Relaxed point defects in ScAlN2 (Pna21)

Each is one defect in a periodic cell, named by the atoms that it adds and removes. Nearby atoms may have rearranged, and its site needn't be the most stable one. Unless it was free, the lattice is the bulk crystal's, which may come from another functional.

One interstitial Sc atom (Al16N32Sc17, charge +2, atomic moments summing to 0.8 μB), loosely relaxed in r2SCAN:
65
Lattice="0 0 9.9673 -5.7579 -6.7583 4.9837 5.7579 -6.7583 4.9837" pbc="T T T"
N 0.388 -2.644 1.976
Sc -0.573 -0.851 2.49
N -3.192 -6.027 4.456
N -0.393 -4.18 4.493
N -0.633 -0.976 4.618
Sc 0.725 -5.945 4.723
Sc -2.46 -4.031 4.69
Sc 3.498 -4.213 4.938
Al 0.339 -2.539 5.075
Sc -1.55 -6.124 5.983
N 3.199 -7.434 6.924
N 0.207 -2.648 6.941
N 0.456 -5.831 7.058
N -2.35 -4.423 7.093
N 3.447 -4.367 7.061
N -2.467 -7.41 7.339
Sc 2.22 -2.687 7.25
Sc 2.273 -9.199 7.361
Al 2.389 -5.885 7.537
Sc -0.563 -0.821 7.513
Sc -3.398 -9.223 7.565
Al -0.483 -4.206 7.618
Sc -0.455 -7.728 7.802
Al -3.443 -5.885 7.81
N -0.261 -10.858 9.434
N 2.489 -5.95 9.429
N 2.203 -9.021 9.504
N -0.405 -4.103 9.481
N -3.305 -5.961 9.685
N -0.552 -0.949 9.664
N -3.498 -9.187 9.778
N -0.598 -7.683 9.938
Sc 0.563 -12.689 10.036
Al 3.269 -7.556 10.02
Sc 3.372 -4.143 9.97
Al 0.47 -9.302 10.131
Sc 0.547 -5.841 10.059
Sc -2.374 -4.162 10.08
Al 0.439 -2.518 10.052
Al -2.51 -7.591 10.157
N 3.212 -7.485 11.899
N 0.423 -9.474 11.983
N -2.577 -7.532 12.14
N 3.456 -4.253 12.136
N 0.538 -12.589 12.21
N 0.624 -5.769 12.204
N -2.327 -4.265 12.226
Sc -0.443 -7.624 12.267
Sc 2.398 -9.315 12.493
Al 2.529 -5.863 12.487
Al -3.385 -5.837 12.483
Al -0.471 -11.012 12.564
Al -0.415 -4.204 12.571
Al -2.528 -7.744 14.104
N 2.683 -6.004 14.349
N -0.412 -10.838 14.427
N -3.534 -9.225 14.422
N -0.647 -7.655 14.457
N 2.28 -9.137 14.646
Sc 0.404 -12.662 14.986
Al 0.363 -9.235 14.99
Al 3.354 -7.59 15.037
N 0.295 -9.387 16.855
N 0.529 -12.553 17.111
Al -0.431 -10.968 17.515

One interstitial Al atom (Al17N32Sc16, charge +3), loosely relaxed in r2SCAN:
65
Lattice="0 0 9.9673 -5.7579 -6.7583 4.9837 5.7579 -6.7583 4.9837" pbc="T T T"
N 0.379 -2.668 2.014
Sc -0.565 -0.847 2.491
N -0.4 -4.228 4.545
N -3.067 -5.994 4.565
N -0.609 -0.978 4.63
Sc 0.776 -5.979 4.685
Sc -2.462 -3.971 4.666
Sc 3.486 -4.177 4.97
Al 0.405 -2.551 5.073
Al -1.444 -5.901 5.979
N -2.384 -7.369 6.871
N 3.199 -7.432 6.907
N 0.357 -5.841 6.963
N -2.266 -4.45 6.95
N 0.317 -2.649 6.951
N 3.43 -4.334 7.115
Sc 2.291 -9.208 7.338
Sc -3.374 -9.263 7.462
Al 2.381 -5.881 7.509
Sc -0.53 -0.84 7.492
Al -3.402 -5.906 7.631
Al -0.439 -4.183 7.612
Sc -0.463 -7.707 7.709
N -0.274 -10.859 9.449
N 2.439 -5.995 9.393
N 2.208 -9.029 9.491
N -3.244 -6.013 9.478
N -0.4 -4.132 9.471
N -3.47 -9.173 9.618
N -0.517 -0.978 9.65
N -0.601 -7.696 9.816
Sc 3.41 -4.237 9.938
Sc 0.569 -12.685 9.982
Al 3.278 -7.565 10.008
Al 0.45 -9.279 10.112
Al -2.499 -7.606 10.13
Sc 0.526 -5.889 10.099
Sc -2.366 -4.232 10.086
Al 0.42 -2.557 10.089
N 3.226 -7.52 11.892
N 0.409 -9.444 11.981
N -2.568 -7.508 12.013
N 0.555 -12.592 12.128
N 3.48 -4.291 12.09
N 0.625 -5.812 12.248
N -2.312 -4.293 12.241
Sc -3.453 -9.336 12.427
Sc -0.537 -7.638 12.387
Sc 2.395 -9.331 12.474
Al 2.556 -5.892 12.489
Al -0.446 -11.017 12.552
Al -3.299 -5.91 12.602
Al -0.41 -4.236 12.603
N -0.354 -10.875 14.426
N 2.742 -6.006 14.35
N -3.498 -9.249 14.597
N 2.32 -9.182 14.637
N -0.61 -7.621 14.577
Al -2.492 -7.767 14.877
Sc 0.501 -12.69 14.989
Al 0.405 -9.265 15.007
Al 3.393 -7.611 15.019
N 0.305 -9.394 16.875
N 0.606 -12.568 17.161
Al -0.41 -10.992 17.53

N in place of one Sc atom (Al16N33Sc15, charge +2), loosely relaxed in r2SCAN:
64
Lattice="0 0 9.9673 -5.7579 -6.7583 4.9837 5.7579 -6.7583 4.9837" pbc="T T T"
Sc -0.497 -0.833 2.11
N -0.535 -0.955 4.407
N 2.516 -6.048 4.467
N -0.345 -4.126 4.474
N -3.758 -5.871 4.576
Sc 3.496 -4.322 4.935
Sc -2.322 -4.132 4.927
Sc 0.538 -5.915 5.035
Al 0.404 -2.49 5.058
N -2.617 -7.523 6.933
N 0.328 -9.45 6.971
N 3.207 -7.492 6.955
N 3.482 -4.368 7.04
N 0.294 -2.604 6.956
N -2.287 -4.324 7.054
N 0.573 -5.825 7.179
Sc -0.574 -7.626 7.43
Sc 2.343 -9.263 7.479
Al -3.214 -5.878 7.497
Sc -3.441 -9.325 7.595
Al 2.463 -5.902 7.575
Al -0.443 -4.229 7.559
Sc -0.498 -0.81 7.729
N -3.278 -6.041 9.359
N -0.401 -4.196 9.447
N 2.566 -5.975 9.464
N 0.061 -11.177 9.572
N 2.348 -9.124 9.634
N -0.618 -7.8 9.594
N -3.426 -9.242 9.738
N -0.669 -1.123 9.779
Sc 0.543 -5.964 9.931
Al 3.422 -7.565 10.018
Sc -2.377 -4.239 10.014
Sc 3.432 -4.207 10.03
Al 0.418 -2.623 10.047
Al 0.535 -9.194 10.098
Al -2.473 -7.612 10.083
N 0.92 -12.065 10.208
N 0.743 -12.274 11.548
N 0.364 -9.328 11.934
N 3.321 -7.475 11.926
N 0.379 -2.713 11.934
N -2.588 -7.429 12.004
N 0.586 -5.831 12.108
N -2.34 -4.365 12.233
N 3.53 -4.327 12.286
Sc -3.441 -9.333 12.355
Al -0.479 -10.875 12.471
Sc 2.397 -9.261 12.459
Sc -0.572 -7.55 12.508
Al -3.457 -5.866 12.53
Al 2.458 -5.935 12.552
Al -0.424 -4.266 12.558
N -0.347 -10.916 14.329
N -3.49 -9.238 14.537
N 2.246 -9.216 14.618
N -0.684 -7.683 14.667
Sc 0.486 -12.743 14.939
Al 0.397 -9.315 15.031
Al 3.261 -7.657 15.048
Al -2.578 -7.703 15.064
N 0.541 -12.597 16.98
Al -0.34 -11.082 17.517

N in place of one Sc atom (Al16N33Sc15, charge -2), loosely relaxed in r2SCAN:
64
Lattice="0 0 9.9673 -5.7579 -6.7583 4.9837 5.7579 -6.7583 4.9837" pbc="T T T"
Sc -0.474 -0.78 2.196
N -0.317 -4.119 4.461
N -0.556 -0.985 4.488
Sc 0.472 -5.95 4.976
Sc 3.287 -4.36 4.968
Sc -2.358 -4.262 4.977
Al 0.408 -2.494 5.049
N 3.181 -7.483 6.929
N 0.325 -2.604 6.947
N -2.519 -7.524 6.95
N 0.562 -5.815 7.115
N -2.278 -4.343 7.147
N 3.375 -4.335 7.167
Sc -0.526 -7.632 7.426
Sc -3.39 -9.32 7.496
Sc 2.378 -9.308 7.461
Al -0.417 -4.224 7.547
Al -3.267 -5.925 7.572
Al 2.42 -5.927 7.579
Sc -0.466 -0.768 7.661
N -0.168 -10.78 9.42
N -0.292 -4.18 9.423
N 2.529 -6.051 9.456
N -3.101 -6.039 9.457
N -3.441 -9.207 9.644
N 2.378 -9.147 9.599
N -0.551 -7.763 9.577
N -0.685 -1.156 9.685
Sc 3.406 -4.217 9.903
Al 3.419 -7.613 10.028
Sc 0.536 -5.963 9.969
Sc -2.301 -4.224 9.961
Al 0.45 -2.576 10.042
Al 0.592 -9.155 10.085
Al -2.408 -7.643 10.055
N -0.482 -11.482 10.456
N 0.422 -9.352 11.934
N -2.506 -7.509 11.918
N 3.31 -7.491 11.921
N 0.418 -2.695 11.921
N 0.559 -5.844 12.114
N -2.271 -4.319 12.092
N 3.471 -4.378 12.151
Al -0.383 -11.039 12.396
Sc -3.426 -9.293 12.426
N 0.646 -12.612 12.479
Sc 2.415 -9.293 12.476
Sc -0.551 -7.622 12.525
Al 2.437 -5.954 12.505
Al -3.318 -5.905 12.562
Al -0.418 -4.236 12.552
N -0.403 -10.857 14.376
N 2.448 -6.111 14.38
N -3.063 -6.011 14.377
N -3.454 -9.183 14.58
N 2.264 -9.231 14.608
Sc 0.556 -12.719 14.741
N -0.574 -7.765 14.661
Al 0.42 -9.339 15.033
Al 3.275 -7.668 15.031
Al -2.485 -7.597 15.031
N 0.357 -9.447 16.926
N 0.614 -12.552 16.984
Al -0.402 -11.066 17.425

N in place of one Sc atom (Al16N33Sc15, charge -4), loosely relaxed in r2SCAN:
64
Lattice="0 0 9.9673 -5.7579 -6.7583 4.9837 5.7579 -6.7583 4.9837" pbc="T T T"
Sc -0.468 -0.778 2.195
N -0.343 -4.088 4.475
N -0.607 -1.003 4.489
Sc 0.512 -5.918 4.931
Sc -2.38 -4.261 4.998
Sc 3.49 -4.341 5.093
Al 0.409 -2.472 5.052
N 3.157 -7.482 6.933
N -2.505 -7.519 6.96
N 0.295 -2.586 6.951
N 0.556 -5.791 7.07
N -2.291 -4.339 7.166
N 3.337 -4.319 7.32
Sc -0.509 -7.607 7.424
Sc -3.345 -9.348 7.542
Sc 2.342 -9.298 7.499
Al -0.418 -4.219 7.543
Al -3.271 -5.932 7.613
Al 2.39 -5.924 7.592
Sc -0.482 -0.751 7.701
N -0.354 -10.655 9.299
N -0.264 -4.186 9.416
N 2.497 -6.083 9.46
N -3.078 -5.989 9.494
N 2.322 -9.161 9.639
N -0.544 -7.672 9.58
N -3.455 -9.148 9.673
N -0.723 -1.244 9.704
Sc 3.415 -4.212 9.792
Sc -2.285 -4.168 9.943
Al 0.471 -9.209 10.047
Al 3.382 -7.626 10.041
Sc 0.539 -5.95 10.034
Al -2.4 -7.607 10.059
Al 0.474 -2.588 10.054
N -0.414 -11.622 10.428
N 0.372 -9.349 11.92
N -2.496 -7.483 11.921
N 3.297 -7.484 11.931
N 0.453 -2.704 11.935
N 3.46 -4.375 12.013
N -2.278 -4.283 12.086
N 0.558 -5.821 12.176
Al -0.38 -11.1 12.298
Sc -3.446 -9.268 12.405
Sc 2.367 -9.281 12.44
Sc -0.558 -7.614 12.533
Al 2.468 -5.911 12.517
N 0.659 -12.671 12.577
Al -3.326 -5.888 12.553
Al -0.428 -4.212 12.575
N -0.374 -10.859 14.358
N 2.489 -6.082 14.379
N -3.01 -6.009 14.357
N 2.245 -9.205 14.562
N -3.458 -9.147 14.552
Sc 0.546 -12.716 14.734
N -0.567 -7.748 14.653
Al 0.415 -9.332 15.01
Al 3.259 -7.654 15.029
Al -2.473 -7.594 15.037
N 0.36 -9.416 16.885
N 0.611 -12.566 16.987
Al -0.41 -11.046 17.453

N in place of one Sc atom (Al16N33Sc15, charge +1, atomic moments summing to 0.7 μB), loosely relaxed in r2SCAN:
64
Lattice="0 0 9.9673 -5.7579 -6.7583 4.9837 5.7579 -6.7583 4.9837" pbc="T T T"
Sc -0.485 -0.814 2.091
N -0.531 -0.954 4.41
N 2.521 -6.049 4.464
N -0.366 -4.127 4.473
N -3.676 -5.885 4.573
Sc 3.524 -4.329 4.94
Sc 0.534 -5.909 5.018
Sc -2.36 -4.154 4.96
Al 0.397 -2.496 5.055
N -2.623 -7.514 6.938
N 0.326 -9.445 6.965
N 3.202 -7.491 6.955
N 3.488 -4.365 7.047
N 0.296 -2.605 6.956
N -2.287 -4.313 7.092
N 0.575 -5.822 7.164
Sc -0.584 -7.624 7.421
Sc 2.346 -9.271 7.486
Al -3.258 -5.867 7.495
Sc -3.431 -9.323 7.592
Al 2.463 -5.899 7.572
Al -0.438 -4.229 7.563
Sc -0.487 -0.805 7.734
N -3.28 -6.046 9.365
N -0.386 -4.21 9.45
N 2.569 -5.977 9.462
N 0.042 -11.129 9.565
N 2.35 -9.12 9.641
N -0.615 -7.803 9.587
N -3.426 -9.248 9.737
N -0.684 -1.154 9.771
Sc 0.547 -5.978 9.937
Al 3.427 -7.568 10.018
Sc -2.38 -4.235 9.987
Sc 3.434 -4.196 10.021
Al 0.424 -2.634 10.049
Al 0.523 -9.239 10.086
Al -2.47 -7.614 10.078
N 0.929 -12.073 10.212
N 0.723 -12.322 11.603
N 0.362 -9.32 11.938
N 3.329 -7.467 11.926
N 0.391 -2.714 11.936
N -2.581 -7.429 11.994
N 0.587 -5.832 12.113
N -2.338 -4.361 12.19
Sc -3.434 -9.329 12.35
N 3.528 -4.325 12.269
Al -0.443 -10.905 12.456
Sc 2.387 -9.251 12.454
Sc -0.575 -7.557 12.517
Al -3.449 -5.867 12.558
Al 2.464 -5.927 12.55
Al -0.434 -4.261 12.555
N -0.347 -10.915 14.327
N -3.49 -9.23 14.532
N 2.232 -9.206 14.61
N -0.696 -7.675 14.673
Sc 0.488 -12.739 14.947
Al 0.386 -9.312 15.029
Al -2.621 -7.65 15.055
Al 3.254 -7.662 15.05
N 0.547 -12.592 16.988
Al -0.336 -11.079 17.548

N in place of one Sc atom (Al16N33Sc15, charge -1, atomic moments summing to 0.7 μB), loosely relaxed in r2SCAN:
64
Lattice="0 0 9.9673 -5.7579 -6.7583 4.9837 5.7579 -6.7583 4.9837" pbc="T T T"
Sc -0.468 -0.774 2.19
N -0.318 -4.119 4.459
N -0.568 -0.993 4.481
Sc 0.479 -5.939 4.98
Sc -2.351 -4.27 4.973
Sc 3.278 -4.29 5.009
Al 0.396 -2.496 5.054
N -2.536 -7.511 6.948
N 3.191 -7.483 6.934
N 0.383 -9.43 6.966
N 0.327 -2.6 6.951
N 0.572 -5.805 7.12
N -2.281 -4.333 7.144
N 3.421 -4.343 7.145
Sc -0.53 -7.616 7.409
Sc -3.398 -9.304 7.496
Sc 2.396 -9.3 7.487
Al -0.42 -4.221 7.549
Al -3.282 -5.905 7.562
Al 2.428 -5.927 7.579
Sc -0.467 -0.774 7.67
N -0.075 -10.891 9.351
N -3.121 -6.047 9.445
N -0.301 -4.178 9.427
N 2.526 -6.043 9.46
N 2.354 -9.154 9.632
N -0.57 -7.778 9.562
N -3.448 -9.221 9.654
N -0.681 -1.141 9.706
Sc -2.315 -4.22 9.945
Al 3.411 -7.607 10.042
Sc 0.525 -5.964 9.967
Sc 3.378 -4.217 9.964
Al 0.446 -2.578 10.047
Al 0.568 -9.136 10.083
Al -2.416 -7.639 10.054
N -0.366 -11.645 10.256
N 0.351 -9.412 11.906
N -2.501 -7.511 11.916
N 3.3 -7.492 11.939
N 0.414 -2.696 11.926
N 0.574 -5.848 12.123
N -2.276 -4.315 12.081
N 3.503 -4.36 12.199
Sc -3.428 -9.286 12.439
N 0.624 -12.55 12.453
Al -0.427 -11.016 12.541
Sc 2.389 -9.306 12.456
Sc -0.553 -7.619 12.534
Al -3.309 -5.904 12.55
Al 2.45 -5.944 12.536
Al -0.422 -4.241 12.549
N 2.478 -6.057 14.416
N -3.079 -6.009 14.366
N -0.414 -10.859 14.463
N -3.454 -9.195 14.583
N 2.256 -9.21 14.583
N -0.581 -7.758 14.668
Sc 0.554 -12.744 14.755
Al 0.43 -9.313 15.046
Al 3.271 -7.658 15.033
Al -2.5 -7.591 15.028
N 0.63 -12.579 16.948
Al -0.363 -11.075 17.292

N in place of one Sc atom (Al16N33Sc15, charge -3, atomic moments summing to 0.7 μB), loosely relaxed in r2SCAN:
64
Lattice="0 0 9.9673 -5.7579 -6.7583 4.9837 5.7579 -6.7583 4.9837" pbc="T T T"
Sc -0.477 -0.786 2.218
N -0.33 -4.1 4.469
N -0.584 -0.996 4.496
Sc 0.495 -5.929 4.949
Sc -2.368 -4.256 4.989
Sc 3.387 -4.343 5.022
Al 0.414 -2.483 5.051
N 3.164 -7.479 6.932
N 0.31 -2.593 6.948
N -2.514 -7.517 6.957
N 0.56 -5.794 7.089
N -2.29 -4.336 7.159
N 3.358 -4.321 7.249
Sc -0.519 -7.608 7.424
Sc -3.37 -9.33 7.514
Sc 2.357 -9.301 7.482
Al -0.421 -4.217 7.546
Al -3.274 -5.926 7.598
Al 2.404 -5.919 7.585
Sc -0.475 -0.755 7.673
N -0.283 -10.708 9.352
N -0.28 -4.17 9.42
N 2.507 -6.067 9.458
N -3.087 -6.01 9.481
N 2.345 -9.151 9.621
N -0.545 -7.708 9.579
N -3.439 -9.177 9.66
N -0.698 -1.178 9.694
Sc 3.41 -4.211 9.839
Al 3.396 -7.617 10.035
Sc 0.531 -5.949 10.002
Sc -2.295 -4.192 9.952
Al 0.522 -9.184 10.059
Al -2.4 -7.62 10.058
Al 0.459 -2.569 10.05
N -0.459 -11.545 10.444
N 0.387 -9.355 11.924
N -2.504 -7.493 11.921
N 3.299 -7.486 11.926
N 0.433 -2.7 11.931
N 0.557 -5.832 12.147
N 3.459 -4.37 12.062
N -2.277 -4.297 12.089
Al -0.383 -11.076 12.364
Sc -3.439 -9.276 12.423
N 0.648 -12.651 12.545
Sc 2.382 -9.284 12.455
Sc -0.556 -7.618 12.531
Al 2.453 -5.925 12.504
Al -3.327 -5.892 12.558
Al -0.426 -4.224 12.564
N -0.385 -10.851 14.366
N 2.476 -6.086 14.375
N -3.036 -6.004 14.367
N -3.457 -9.158 14.57
N 2.254 -9.21 14.584
Sc 0.553 -12.714 14.737
N -0.57 -7.752 14.66
Al 0.418 -9.331 15.027
Al 3.27 -7.654 15.03
Al -2.479 -7.589 15.036
N 0.353 -9.427 16.911
N 0.609 -12.554 16.986
Al -0.416 -11.053 17.441

N in place of one Al atom (Al15N33Sc16, charge +2), loosely relaxed in r2SCAN:
64
Lattice="0 0 9.9673 -5.7579 -6.7583 4.9837 5.7579 -6.7583 4.9837" pbc="T T T"
N 0.34 -2.63 1.964
Sc -0.518 -0.815 2.448
N -0.237 -4.139 4.435
N -3.248 -6.05 4.471
N 2.53 -6.034 4.453
N -0.459 -0.855 4.645
Sc 0.563 -5.929 5.036
Sc -2.224 -4.277 4.996
Sc 3.291 -4.224 4.955
Al 0.423 -2.503 5.073
N 3.22 -7.538 6.938
N -2.536 -7.501 6.962
N 0.343 -2.648 6.961
N 3.419 -4.371 7.071
N -2.275 -4.339 7.149
N 0.554 -5.862 7.224
Sc -0.539 -7.657 7.391
Sc -3.449 -9.282 7.481
Al -3.299 -5.889 7.546
Sc -0.515 -0.822 7.506
Al 2.45 -5.95 7.566
Al -0.427 -4.239 7.596
Sc 2.373 -9.297 7.687
N -3.183 -6.022 9.442
N -0.366 -10.465 9.526
N 2.562 -6.017 9.452
N -0.315 -4.143 9.477
N -3.474 -9.187 9.641
N -0.573 -8.095 9.713
N -0.544 -0.916 9.654
N 2.628 -9.237 9.769
Sc 0.554 -12.621 9.916
Sc 0.572 -5.969 9.93
Sc -2.348 -4.143 9.922
Sc 3.431 -4.202 9.988
Al -2.569 -7.633 10.095
Al 3.434 -7.581 10.062
Al 0.446 -2.523 10.058
N -0.266 -9.321 10.232
N 0.081 -9.399 11.529
N -2.555 -7.469 11.948
N 3.28 -7.455 11.935
N 0.601 -12.511 12.042
Sc 2.353 -9.292 12.141
N 0.578 -5.831 12.062
N -2.298 -4.315 12.122
N 3.472 -4.305 12.178
Al -0.503 -11.068 12.479
Sc -3.43 -9.318 12.475
Sc -0.581 -7.515 12.509
Al 2.451 -5.908 12.539
Al -0.421 -4.232 12.516
Al -3.314 -5.853 12.569
N -0.335 -10.803 14.314
N 2.289 -9.149 14.379
N -3.442 -9.205 14.617
N -0.581 -7.7 14.624
Sc 0.571 -12.596 14.99
Al 0.507 -9.26 14.986
Al -2.465 -7.627 15.046
Al 3.302 -7.647 15.002
N 0.424 -9.38 16.854
N 0.543 -12.443 17.239
Al -0.44 -10.852 17.499

N in place of one Al atom (Al15N33Sc16, charge -2), loosely relaxed in r2SCAN:
64
Lattice="0 0 9.9673 -5.7579 -6.7583 4.9837 5.7579 -6.7583 4.9837" pbc="T T T"
N 0.358 -2.644 1.967
Sc -0.565 -0.872 2.483
N -0.278 -4.134 4.453
N -0.495 -0.935 4.621
Sc 0.538 -5.969 4.977
Sc -2.252 -4.301 5.039
Sc 3.42 -4.234 4.96
Al 0.449 -2.527 5.061
N 3.181 -7.57 6.938
N -2.527 -7.48 6.924
N 0.342 -2.668 6.942
N 0.562 -5.837 7.138
N 3.394 -4.381 7.13
N -2.304 -4.349 7.187
Sc -3.407 -9.283 7.472
Al 2.421 -5.964 7.547
Sc -0.488 -0.827 7.498
Sc -0.547 -7.634 7.586
Al -3.333 -5.914 7.571
Al -0.427 -4.258 7.584
Sc 2.306 -9.344 7.676
N -0.47 -11.119 9.408
N 2.587 -6.058 9.416
N -3.328 -5.968 9.44
N -0.327 -4.104 9.449
N -3.459 -9.15 9.608
N -0.784 -7.373 9.618
N -0.588 -0.995 9.635
N 2.695 -9.255 9.734
Sc -2.36 -4.184 9.906
Sc 3.404 -4.215 9.941
Sc 0.533 -12.702 9.966
Sc 0.565 -5.924 9.989
Al 3.418 -7.593 10.074
Al -2.553 -7.544 10.064
Al 0.44 -2.53 10.056
N 0.574 -8.837 10.737
N 0.221 -9.493 11.863
N -2.573 -7.503 11.942
N 3.308 -7.421 11.947
N 0.553 -12.606 12.126
N 0.605 -5.758 12.128
N -2.298 -4.327 12.09
N 3.435 -4.308 12.083
Sc 2.34 -9.239 12.255
Sc -0.507 -7.55 12.322
Sc -3.418 -9.315 12.441
Al -0.518 -11.097 12.482
Al -3.316 -5.89 12.532
Al -0.432 -4.226 12.545
Al 2.462 -5.88 12.559
N -0.385 -10.828 14.339
N 2.512 -6.059 14.429
N -3.216 -6.043 14.396
N 2.28 -9.177 14.465
N -0.578 -7.721 14.523
N -3.458 -9.181 14.592
Sc 0.486 -12.627 14.934
Al 0.443 -9.269 14.994
Al 3.288 -7.66 15.009
Al -2.421 -7.615 15.001
N 0.351 -9.424 16.89
N 0.589 -12.557 17.059
Al -0.444 -11.004 17.557

N in place of one Al atom (Al15N33Sc16, charge -4), loosely relaxed in r2SCAN:
64
Lattice="0 0 9.9673 -5.7579 -6.7583 4.9837 5.7579 -6.7583 4.9837" pbc="T T T"
Sc -0.605 -0.898 2.448
N -0.22 -4.143 4.424
N 2.566 -6.068 4.48
N -0.472 -0.963 4.574
Sc -2.224 -4.345 4.929
Sc 3.506 -4.236 4.935
Sc 0.599 -5.92 5.002
Al 0.421 -2.535 5.088
N -2.659 -7.544 6.919
N 3.119 -7.585 7.003
N 0.295 -2.643 6.964
N 0.628 -5.721 7.104
N -2.277 -4.466 7.095
N 3.47 -4.367 7.08
Sc -0.534 -7.609 7.328
Sc -3.444 -9.306 7.557
Al -3.321 -5.937 7.598
Al 2.471 -5.923 7.564
Al -0.47 -4.254 7.592
Sc -0.502 -0.823 7.594
Sc 1.875 -9.076 8.106
N 0.493 -7.934 9.132
N -0.361 -11.036 9.366
N -0.823 -7.447 9.44
N 2.695 -6.01 9.437
N -3.275 -5.994 9.477
N -0.383 -4.109 9.462
N -3.464 -9.191 9.689
N -0.587 -0.975 9.743
Sc 0.596 -5.993 9.886
Sc 0.533 -12.661 10.048
N 2.814 -9.285 9.958
Sc 3.413 -4.196 10.016
Al -2.526 -7.591 10.075
Al 3.482 -7.577 10.121
Sc -2.388 -4.168 10.075
Al 0.436 -2.559 10.061
N -2.574 -7.528 11.944
N 0.355 -2.686 11.929
N 3.334 -7.415 11.973
N 0.614 -5.831 12.096
N 0.542 -12.576 12.187
N 0.323 -9.347 12.243
Sc 2.347 -9.327 12.161
N -2.301 -4.382 12.208
N 3.409 -4.319 12.16
Sc -3.424 -9.357 12.386
Sc -0.541 -7.601 12.472
Al -3.347 -5.917 12.537
Al -0.429 -4.278 12.525
Al -0.449 -10.974 12.551
Al 2.454 -5.915 12.573
N -0.414 -10.905 14.428
N -3.295 -6.101 14.392
N -3.483 -9.21 14.534
N 2.331 -9.206 14.462
N -0.611 -7.66 14.673
Sc 0.497 -12.675 14.898
Al 0.47 -9.309 14.882
Al -2.508 -7.645 15.024
Al 3.259 -7.703 15.077
N 0.287 -9.484 16.751
N 0.565 -12.601 17.03
Al -0.436 -11.021 17.495

N in place of one Al atom (Al15N33Sc16, charge +1, atomic moments summing to 0.7 μB), loosely relaxed in r2SCAN:
64
Lattice="0 0 9.9673 -5.7579 -6.7583 4.9837 5.7579 -6.7583 4.9837" pbc="T T T"
N 0.343 -2.635 1.964
Sc -0.522 -0.812 2.437
N -0.242 -4.142 4.434
N -3.253 -6.045 4.47
N 2.544 -6.018 4.455
N -0.459 -0.862 4.628
Sc 0.567 -5.938 5.023
Sc -2.228 -4.28 4.996
Sc 3.338 -4.202 4.976
Al 0.423 -2.507 5.07
N 3.213 -7.539 6.938
N -2.536 -7.499 6.955
N 0.331 -2.649 6.959
N 3.412 -4.367 7.101
N -2.284 -4.339 7.145
N 0.551 -5.859 7.211
Sc -0.54 -7.663 7.445
Sc -3.442 -9.283 7.485
Al -3.302 -5.891 7.548
Sc -0.516 -0.817 7.515
Al 2.444 -5.947 7.565
Al -0.435 -4.243 7.593
Sc 2.361 -9.297 7.696
N -3.181 -6.025 9.442
N 2.559 -6.022 9.449
N -0.342 -10.534 9.518
N -0.319 -4.146 9.474
N -3.478 -9.188 9.643
N -0.6 -8.062 9.7
N -0.547 -0.919 9.66
N 2.648 -9.231 9.765
Sc 0.545 -12.589 9.929
Sc 0.568 -5.99 9.934
Sc -2.353 -4.145 9.915
Sc 3.433 -4.202 9.977
Al -2.534 -7.641 10.09
Al 3.441 -7.577 10.061
Al 0.445 -2.526 10.058
N -0.268 -9.335 10.231
N 0.103 -9.4 11.573
N 3.283 -7.445 11.933
N -2.567 -7.468 11.95
N 0.595 -12.51 12.057
Sc 2.327 -9.283 12.128
N 0.584 -5.826 12.063
N -2.303 -4.313 12.117
N 3.474 -4.296 12.158
Al -0.495 -11.031 12.484
Sc -3.434 -9.31 12.467
Sc -0.58 -7.543 12.483
Al 2.457 -5.896 12.54
Al -0.424 -4.238 12.515
Al -3.32 -5.857 12.567
N -0.329 -10.812 14.33
N 2.288 -9.145 14.385
N -3.445 -9.202 14.61
N -0.584 -7.704 14.6
Sc 0.573 -12.607 14.987
Al 0.5 -9.256 14.988
Al -2.462 -7.623 15.04
Al 3.3 -7.641 15
N 0.417 -9.375 16.855
N 0.542 -12.455 17.216
Al -0.431 -10.855 17.528

N in place of one Al atom (Al15N33Sc16, charge -1, atomic moments summing to 0.7 μB), loosely relaxed in r2SCAN:
64
Lattice="0 0 9.9673 -5.7579 -6.7583 4.9837 5.7579 -6.7583 4.9837" pbc="T T T"
N 0.356 -2.642 1.961
Sc -0.553 -0.863 2.47
N -0.262 -4.148 4.448
N -0.483 -0.928 4.615
Sc 3.413 -4.238 4.941
Sc 0.551 -5.97 5.001
Sc -2.246 -4.306 5.006
Al 0.45 -2.53 5.056
N 3.191 -7.57 6.929
N -2.521 -7.49 6.934
N 0.334 -2.665 6.94
N 3.404 -4.378 7.116
N 0.568 -5.846 7.162
N -2.286 -4.359 7.166
Sc -3.412 -9.292 7.474
Al 2.435 -5.966 7.549
Sc -0.487 -0.824 7.493
Sc -0.549 -7.64 7.597
Al -3.323 -5.914 7.564
Al -0.42 -4.259 7.58
Sc 2.319 -9.344 7.658
N -0.454 -11.066 9.422
N 2.589 -6.056 9.421
N -3.309 -5.974 9.435
N -0.338 -4.106 9.446
N -3.459 -9.158 9.611
N -0.588 -0.988 9.627
N 2.703 -9.261 9.699
N -0.764 -7.419 9.66
Sc -2.361 -4.189 9.928
Sc 0.526 -12.685 9.956
Sc 0.566 -5.906 9.966
Sc 3.406 -4.213 9.953
Al -2.561 -7.557 10.062
Al 3.432 -7.599 10.054
Al 0.437 -2.528 10.051
N 0.565 -8.796 10.843
N 0.184 -9.458 11.846
N -2.607 -7.499 11.94
N 3.297 -7.453 11.931
N 0.565 -12.576 12.114
N 0.594 -5.776 12.109
N -2.293 -4.344 12.101
N 3.434 -4.32 12.09
Sc 2.418 -9.285 12.265
Sc -3.432 -9.329 12.444
Sc -0.603 -7.467 12.38
Al -0.532 -11.116 12.503
Al -3.341 -5.886 12.539
Al 2.458 -5.898 12.549
Al -0.421 -4.222 12.542
N -0.379 -10.819 14.336
N 2.275 -9.185 14.434
N -3.223 -6.052 14.398
N 2.51 -6.068 14.416
N -0.584 -7.722 14.509
N -3.458 -9.189 14.594
Sc 0.498 -12.625 14.932
Al 0.443 -9.268 15.003
Al 3.289 -7.663 15.002
Al -2.433 -7.621 15.014
N 0.35 -9.409 16.893
N 0.575 -12.544 17.06
Al -0.445 -10.992 17.56
